Relaxed surfaces of TlCdB5O10 (P21/c)

Miller indices refer to the conventional cell with roughly a = 8.6 Å, b = 7.8 Å, c = 12.4 Å, beta = 129.5°. A slab's termination, or an adsorbate's site, needn't be the most stable one. Unless it was free, the lattice is the bulk crystal's, which may come from another functional.

A (010) slab (40 B, 8 Cd, 80 O and 8 Tl atoms), relaxed in r2SCAN:
136
Lattice="8.4995 0 0 0.5143 9.5778 0 0 0 31.3659" pbc="T T F"
O 7.035 0.633 7.032
O 8.649 4.159 7.122
Tl 7.157 2.688 7.192
O 4.885 2.617 7.533
B 7.194 9.412 8.076
B 0.828 3.872 8.283
B 4.841 3.524 8.548
O 8.15 8.475 8.467
O 6.946 6.441 8.632
O 5.997 4.236 8.739
Cd 3.703 1.138 8.807
O 1.836 4.599 8.828
O 6.016 9.484 8.792
O 0.382 2.694 8.897
B 7.933 7.263 9.036
O 3.819 3.374 9.469
B 6.378 5.428 9.493
O 1.72 0.949 9.809
B 2.605 4.122 9.98
B 0.917 2.209 10.127
O 5.213 6.026 10.114
O 8.691 6.926 10.163
Cd 5.343 8.206 10.448
O 2.986 8.336 10.363
O 7.362 4.981 10.531
B 2.123 9.366 10.536
O 1.794 3.166 10.765
O 3.079 5.182 10.87
B 8.311 5.846 10.93
O 8.302 1.842 11.05
O 4.407 0.813 11.189
B 4.45 5.492 11.209
Tl 6.055 2.221 11.466
O 1.146 9.216 11.504
O 5.175 4.359 11.859
Tl 2.168 7.064 11.972
B 8.462 0.782 12.108
O 0.456 5.708 12.147
O 4.365 6.579 12.238
B 3.742 1.043 12.393
O 7.076 0.486 12.474
O 6.354 7.964 12.501
Cd 0.872 3.566 12.781
B 6.103 4.577 12.846
O 2.821 0.21 12.916
O 4.133 2.196 13.009
B 5.451 7.001 13.13
O 0.728 1.383 13.219
O 6.902 3.485 13.158
B 7.083 8.974 13.31
O 6.233 5.759 13.486
B 1.869 0.762 13.932
O 2.811 4 13.868
O 8.233 8.363 13.988
B 3.526 2.719 14.209
O 2.187 6.28 14.254
O 4.881 7.534 14.34
O 6.155 9.547 14.328
Cd 8.191 6.219 14.522
B 2.949 5.166 14.551
O 2.573 1.768 14.756
O 1.889 9.225 14.751
B 5.269 8.711 14.909
B 0.502 8.937 15.102
O 4.598 3.057 15.176
O 8.642 4.169 15.185
Tl 6.927 2.753 15.348
O 3.829 5.308 15.593
O 7.822 0.519 15.716
Tl 2.934 7.542 15.962
O 0.605 7.846 16.133
O 4.649 8.958 16.124
B 4.495 4.148 16.207
B 0.762 3.922 16.4
O 5.881 4.437 16.558
O 7.08 6.557 16.553
B 6.941 0.377 16.759
Cd 3.684 1.43 16.787
O 0.375 2.745 16.969
O 1.649 4.758 16.981
O 6.18 1.491 17.055
B 8.033 7.508 17.1
O 3.726 3.574 17.321
B 6.376 5.551 17.378
O 7.317 8.789 17.441
O 1.726 0.97 17.823
B 2.576 4.185 17.999
O 5.235 6.172 18.091
B 0.944 2.212 18.18
O 2.91 8.274 18.151
O 8.64 6.985 18.301
O 7.328 4.999 18.393
Cd 5.379 8.355 18.529
B 2.11 9.366 18.463
O 1.847 3.175 18.809
O 3.083 5.275 18.836
B 8.249 5.831 18.916
O 8.357 1.79 19.071
O 4.449 0.919 19.163
B 4.469 5.571 19.202
Tl 6.161 2.275 19.337
O 1.182 9.148 19.451
O 5.139 4.427 19.806
Tl 2.062 7.01 19.844
B 8.442 0.703 20.1
O 0.414 5.602 20.121
O 4.309 6.631 20.259
O 7.072 0.394 20.439
B 3.804 1.057 20.38
O 6.301 7.955 20.544
O 2.855 0.192 20.778
B 6.116 4.577 20.773
Cd 0.836 3.417 20.861
O 6.978 3.547 20.946
O 4.184 2.137 21.147
O 0.706 1.238 21.196
B 5.424 6.998 21.182
B 7.112 8.911 21.329
O 6.227 5.738 21.501
B 1.871 0.639 21.817
O 8.326 8.163 21.84
B 3.426 2.474 22.273
O 4.889 7.483 22.413
O 1.509 4.695 22.518
Cd 8.21 5.927 22.502
O 6.343 9.387 22.481
O 2.005 9.025 22.57
O 2.439 1.652 22.678
O 3.643 3.686 22.842
B 0.848 8.312 22.761
B 5.335 8.661 23.027
B 2.687 4.623 23.233
O 0.893 7.406 23.777
Tl 3.164 7.477 24.117
O 4.657 8.947 24.187
O 3.043 5.422 24.277

A (11-1) slab (40 B, 8 Cd, 80 O and 8 Tl atoms), relaxed in r2SCAN:
136
Lattice="9.5916 0 0 -0.4558 11.6288 0 0 0 26.4181" pbc="T T F"
O 7.754 6.903 7.114
O 3.778 10.163 7.4
Cd 5.743 7.054 7.672
Tl 2.222 8.847 7.744
O -0.031 8.36 7.989
O 5.891 0.053 8.073
O 0.79 10.521 8.242
B 8.424 7.212 8.252
O 5.909 9.304 8.252
O 0.399 1.553 8.391
O 0.086 3.942 8.423
O 3.703 7.291 8.415
B -0.274 9.656 8.381
B 4.829 10.269 8.355
Cd 8.097 0.589 8.545
B 5.452 1.133 8.761
B 0.766 2.806 8.769
O 8.116 10.097 8.841
O 6.384 2.089 9.083
B 0.371 5.127 9.089
O 9.114 6.175 9.054
O 5.854 5.364 9.212
B 6.959 9.182 9.24
O 7.54 7.849 9.334
O 4.202 1.236 9.373
O 3.672 4.394 9.353
O 1.874 2.836 9.581
Tl 1.848 0.399 9.73
B 3.468 7.577 9.737
O 4.364 10.341 9.797
B 4.799 4.858 9.932
O 1.463 5.165 9.93
O 2.237 8.191 9.967
B 2.476 4.075 10.081
B 6.748 2.128 10.521
O 6.497 9.59 10.556
O 7.725 1.07 10.751
B 4.315 1.397 10.76
Tl 7.122 6.071 10.766
O 4.332 7.371 10.752
B 5.28 10.159 10.779
O 7.249 3.405 10.896
O 1.339 10.069 11.192
O 5.479 1.816 11.313
O 4.978 4.862 11.301
B 1.758 8.65 11.259
O 0.333 0.276 11.39
O 3.22 1.002 11.484
O 2.752 3.935 11.539
B 8.416 3.585 11.568
O 0.534 7.834 11.597
B 8.796 1.163 11.747
O 9.287 2.575 11.818
O 8.656 4.906 11.936
B 8.942 8.358 11.992
B 3.823 7.381 12.148
O 8.732 9.705 12.127
O 5.074 10.545 12.112
B 0.273 10.65 12.055
B 3.851 4.751 12.185
Cd 1.113 5.716 12.195
O 7.868 7.552 12.343
O 2.773 8.426 12.276
O 3.248 6.069 12.489
O 8.265 0.737 13.048
O 4.967 7.643 13.025
Cd 3.041 10.553 13.02
Tl 6.58 9.263 13.157
Tl 2.556 2.366 13.261
Cd 6.095 1.076 13.398
O 4.169 3.986 13.393
O 0.871 10.892 13.37
O 5.888 5.56 13.929
O 6.363 3.203 14.142
O 1.268 4.077 14.075
Cd 8.023 5.913 14.223
B 5.285 6.878 14.233
O 4.062 1.083 14.306
O 0.404 1.924 14.291
B 5.313 4.247 14.27
B 8.863 0.979 14.363
B 0.194 3.271 14.426
O 0.48 6.723 14.482
O -0.151 9.054 14.6
B 0.34 10.466 14.671
O 8.602 3.795 14.821
B 0.72 8.043 14.85
O 6.384 7.694 14.879
O 5.916 10.627 14.934
O 8.803 11.353 15.028
O 4.158 6.767 15.117
O 3.656 9.812 15.105
O 7.797 1.559 15.227
B 7.378 2.979 15.159
O 1.887 8.224 15.522
B 3.856 1.47 15.639
O 4.804 4.258 15.666
Tl 2.014 5.558 15.652
B 4.82 10.232 15.658
O 1.411 10.558 15.667
O 2.639 2.039 15.862
B 2.387 9.501 15.897
B 6.66 7.554 16.338
O 6.899 3.438 16.451
O 7.673 6.464 16.488
B 4.337 6.771 16.486
O 4.772 1.288 16.621
B 5.668 4.052 16.681
Tl 7.288 11.23 16.688
O 7.261 8.793 16.837
O 4.934 10.393 17.045
O 1.595 3.78 17.084
O 5.464 7.235 17.065
B 2.176 2.447 17.178
O 3.282 6.265 17.206
B 8.765 6.502 17.329
O 2.752 9.54 17.335
O 0.022 5.454 17.365
O 1.02 1.532 17.577
B 8.37 8.823 17.649
B 3.684 10.496 17.657
Cd 1.039 11.04 17.873
B 9.409 1.973 18.037
O 5.433 4.337 18.003
O 9.05 7.687 17.995
O 8.737 10.076 18.027
B 4.306 1.36 18.064
O 8.345 1.107 18.176
O 3.227 2.324 18.166
B 0.712 4.417 18.166
O 3.244 11.576 18.345
O 9.166 3.269 18.429
Tl 6.914 2.782 18.674
Cd 3.392 4.575 18.746
O 5.358 1.466 19.018
O 1.381 4.725 19.304

A (10-1) slab (40 B, 8 Cd, 80 O and 8 Tl atoms), relaxed in r2SCAN:
136
Lattice="7.9495 0 0 0 9.5916 0 0 0 31.848" pbc="T T F"
O 5.736 7.51 7.19
O 1.42 5.347 7.307
O 3.427 6.638 7.412
B 6.453 8.583 7.638
O 5.834 0.237 7.81
B 2.645 5.555 7.8
Cd 7.506 6.065 7.91
B 4.576 7.078 8.067
O 7.72 8.369 8.078
B 4.683 0.12 8.63
O 3.238 4.682 8.762
O 4.144 8.486 8.812
O 5.151 6.174 9.027
O 0.762 0.717 9.097
O 4.39 1.285 9.297
O 0.554 3.449 9.281
Tl 6.853 1.93 9.42
B 0.254 8.98 9.366
B 4.297 5.168 9.681
Tl 2.408 2.202 9.859
O 0.249 5.705 10.041
B 0.863 4.494 10.125
O 1.069 8.006 10.06
O 5.071 4.021 10.158
O 6.932 9.228 10.201
Cd 3.201 8.066 10.806
O 3.642 5.857 10.885
B 0.545 6.897 10.886
O 1.845 4.237 11.052
B 6.517 8.353 11.153
O 2.592 0.574 11.528
O 6.392 2.591 11.457
B 5.397 3.749 11.513
O 7.272 7.304 11.549
B 2.558 5.347 11.701
O 0.662 1.829 11.834
O 5.303 8.515 11.791
O 1.563 6.495 11.881
B 1.373 0.711 12.187
O 6.06 4.876 12.224
O 4.29 3.199 12.327
Cd 4.734 1.013 12.461
B 7.402 2.244 12.497
O 2.927 5.006 13.089
O 0.878 9.421 13.096
B 7.041 4.672 13.157
O 6.847 1.204 13.334
O 7.684 3.479 13.286
Tl 5.501 6.972 13.421
B 3.685 3.819 13.517
O 3.357 7.883 13.652
B 7.707 0.232 14.024
O 7.341 5.737 13.991
O 2.856 2.813 14.221
Tl 1.571 6.618 14.167
O 3.715 0.543 14.369
O 6.947 8.633 14.432
O 4.774 4.275 14.464
B 3.05 8.949 14.474
B 3.409 1.806 15.125
O 0.331 0.872 15.221
Cd 0.806 3.055 15.231
B 5.274 3.401 15.372
O 2.05 8.761 15.388
O 4.625 2.265 15.736
O 5.526 7.239 15.675
O 1.455 5.105 15.822
B 6.543 8.362 15.808
B 1.406 0.318 16.04
O 6.494 3.575 16.026
O 3.324 6.416 16.112
O 2.424 1.441 16.173
B 2.675 5.279 16.476
O 5.899 9.51 16.46
Cd 7.144 5.625 16.617
O 7.619 7.808 16.627
B 4.541 6.874 16.723
O 1.003 0.047 17.416
O 3.175 4.405 17.384
B 4.9 9.322 17.374
O 4.235 8.137 17.479
O 5.093 5.867 17.627
Tl 6.378 2.062 17.681
B 0.243 8.448 17.824
O 0.609 2.943 17.857
O 4.593 0.797 18.196
B 4.265 4.861 18.331
Tl 2.449 1.708 18.427
O 1.103 7.476 18.514
O 0.266 5.201 18.562
B 0.909 4.008 18.691
O 5.023 3.674 18.759
O 7.071 8.85 18.752
B 0.548 6.436 19.351
Cd 3.216 7.667 19.387
O 3.659 5.481 19.521
O 1.889 3.804 19.625
B 6.577 7.969 19.661
O 6.387 2.185 19.967
O 7.287 6.851 20.014
O 2.647 0.165 20.057
B 5.392 3.333 20.147
O 0.677 1.376 20.299
B 2.553 4.931 20.335
O 5.357 8.106 20.32
O 1.557 6.089 20.391
B 1.432 0.327 20.695
O 6.105 4.443 20.796
Cd 4.748 0.614 21.042
B 7.405 1.783 20.962
O 4.307 2.823 20.963
O 1.018 9.044 21.647
B 7.086 4.186 21.723
O 2.878 4.659 21.69
O 6.881 0.674 21.788
O 7.701 2.975 21.807
Tl 5.541 6.478 21.989
B 3.652 3.512 22.167
Tl 1.097 6.75 22.428
B 7.695 9.292 22.482
O 7.395 5.231 22.567
O 3.559 7.395 22.551
O 2.798 2.506 22.821
O 7.187 7.963 22.751
O 3.805 0.194 23.036
O 4.711 3.998 23.086
B 3.267 8.56 23.218
O 0.23 0.311 23.771
B 3.373 1.602 23.781
Cd 0.443 2.615 23.938
B 5.305 3.125 24.048
O 2.115 8.443 24.038
B 1.496 0.097 24.21
O 4.522 2.042 24.436
O 6.529 3.333 24.541
O 2.214 1.17 24.658

A (100) slab (40 B, 8 Cd, 80 O and 8 Tl atoms), relaxed in r2SCAN:
136
Lattice="7.9495 0 0 0 12.4699 0 0 0 27.0466" pbc="T T F"
O 6.066 1.121 7.026
O 5.858 7.356 7.026
O 7.556 2.97 7.258
O 4.369 9.205 7.258
O 3.345 2.07 7.641
O 0.629 8.305 7.641
B 7.112 1.727 7.656
Tl 1.59 2.922 7.686
B 4.812 7.962 7.656
Tl 2.385 9.157 7.686
B 5.587 0.08 7.786
B 6.337 6.315 7.786
O 5.485 5.319 8.191
O 6.439 11.554 8.191
O 4.345 0.1 8.371
O 7.58 6.335 8.371
O 7.804 1.049 8.67
O 4.121 7.284 8.67
B 3.858 1.469 8.851
B 0.117 7.704 8.851
O 3.197 5.085 8.969
O 0.778 11.32 8.969
B 4.427 5.809 9.081
B 7.497 12.044 9.081
O 5.057 2.213 9.273
O 6.867 8.448 9.273
O 1.37 3.872 9.769
O 2.605 10.107 9.769
O 2.943 1.276 9.999
B 2.587 4.493 10.036
Cd 7.076 4.822 9.952
O 1.032 7.511 9.999
B 1.387 10.728 10.036
Cd 4.848 11.057 9.952
O 4.991 5.79 10.443
O 6.933 12.025 10.443
B 5.406 2.302 10.559
B 6.518 8.537 10.559
Cd 0.755 1.95 10.651
Cd 3.22 8.185 10.651
O 6.6 2.905 10.94
O 5.324 9.14 10.94
O 3.144 4.495 11.289
O 0.831 10.73 11.289
B 3.445 1.104 11.373
B 0.53 7.339 11.373
O 4.644 1.86 11.588
O 0.233 5.881 11.624
O 7.28 8.095 11.588
O 3.741 12.116 11.624
B 4.234 5.456 11.651
B 7.691 11.691 11.651
O 0.328 0.47 12.186
O 3.647 6.705 12.186
O 2.436 1.522 12.382
O 1.539 7.757 12.382
B 0.868 5.092 12.532
B 3.107 11.327 12.532
O 0.579 3.75 12.673
O 5.087 4.895 12.723
O 3.395 9.985 12.673
O 6.837 11.13 12.723
B 1.456 0.616 13.099
B 2.519 6.85 13.099
Tl 6.412 2.973 13.175
Tl 5.512 9.208 13.175
O 1.86 5.568 13.353
O 2.114 11.803 13.353
O 5.835 0.667 13.694
O 6.089 6.902 13.694
Tl 2.438 3.262 13.872
B 5.431 5.619 13.947
Tl 1.537 9.496 13.872
B 6.494 11.854 13.947
O 1.112 1.34 14.324
O 2.863 7.575 14.324
O 4.554 2.485 14.374
O 7.37 8.72 14.374
B 4.843 1.143 14.514
B 7.082 7.378 14.514
O 6.411 4.713 14.665
O 5.513 10.948 14.665
O 4.303 5.765 14.861
O 7.622 12 14.861
O 4.208 0.354 15.422
B 0.259 0.779 15.396
O 7.716 6.589 15.422
B 3.716 7.014 15.396
O 0.669 4.375 15.459
O 3.306 10.61 15.459
B 7.419 5.131 15.673
B 4.505 11.366 15.673
O 7.119 1.74 15.757
O 4.805 7.975 15.757
O 2.625 3.33 16.106
O 1.35 9.565 16.106
Cd 4.73 4.285 16.396
Cd 7.194 10.52 16.396
B 1.432 3.933 16.488
B 2.543 10.168 16.488
O 1.017 0.445 16.603
O 2.958 6.68 16.603
B 6.562 1.742 17.011
O 6.918 4.959 17.048
B 5.362 7.977 17.011
O 5.007 11.194 17.048
Cd 3.101 1.413 17.095
Cd 0.873 7.648 17.095
O 5.345 2.363 17.278
O 6.579 8.598 17.278
O 1.082 4.022 17.774
O 2.892 10.257 17.774
B 0.452 0.426 17.965
B 3.523 6.661 17.965
O 7.171 1.15 18.077
O 4.753 7.385 18.077
B 7.832 4.766 18.196
B 4.092 11.001 18.196
O 3.829 5.186 18.377
O 0.146 11.421 18.377
O 0.37 6.135 18.676
O 3.605 12.37 18.676
O 1.511 0.916 18.856
O 2.464 7.151 18.856
B 1.612 6.155 19.261
B 2.363 12.39 19.261
Tl 5.565 3.313 19.36
O 7.32 4.165 19.405
B 3.138 4.508 19.39
Tl 6.36 9.548 19.36
O 4.604 10.4 19.405
B 0.837 10.743 19.39
O 3.581 3.265 19.788
O 0.394 9.5 19.788
O 2.091 5.114 20.02
O 1.883 11.349 20.02
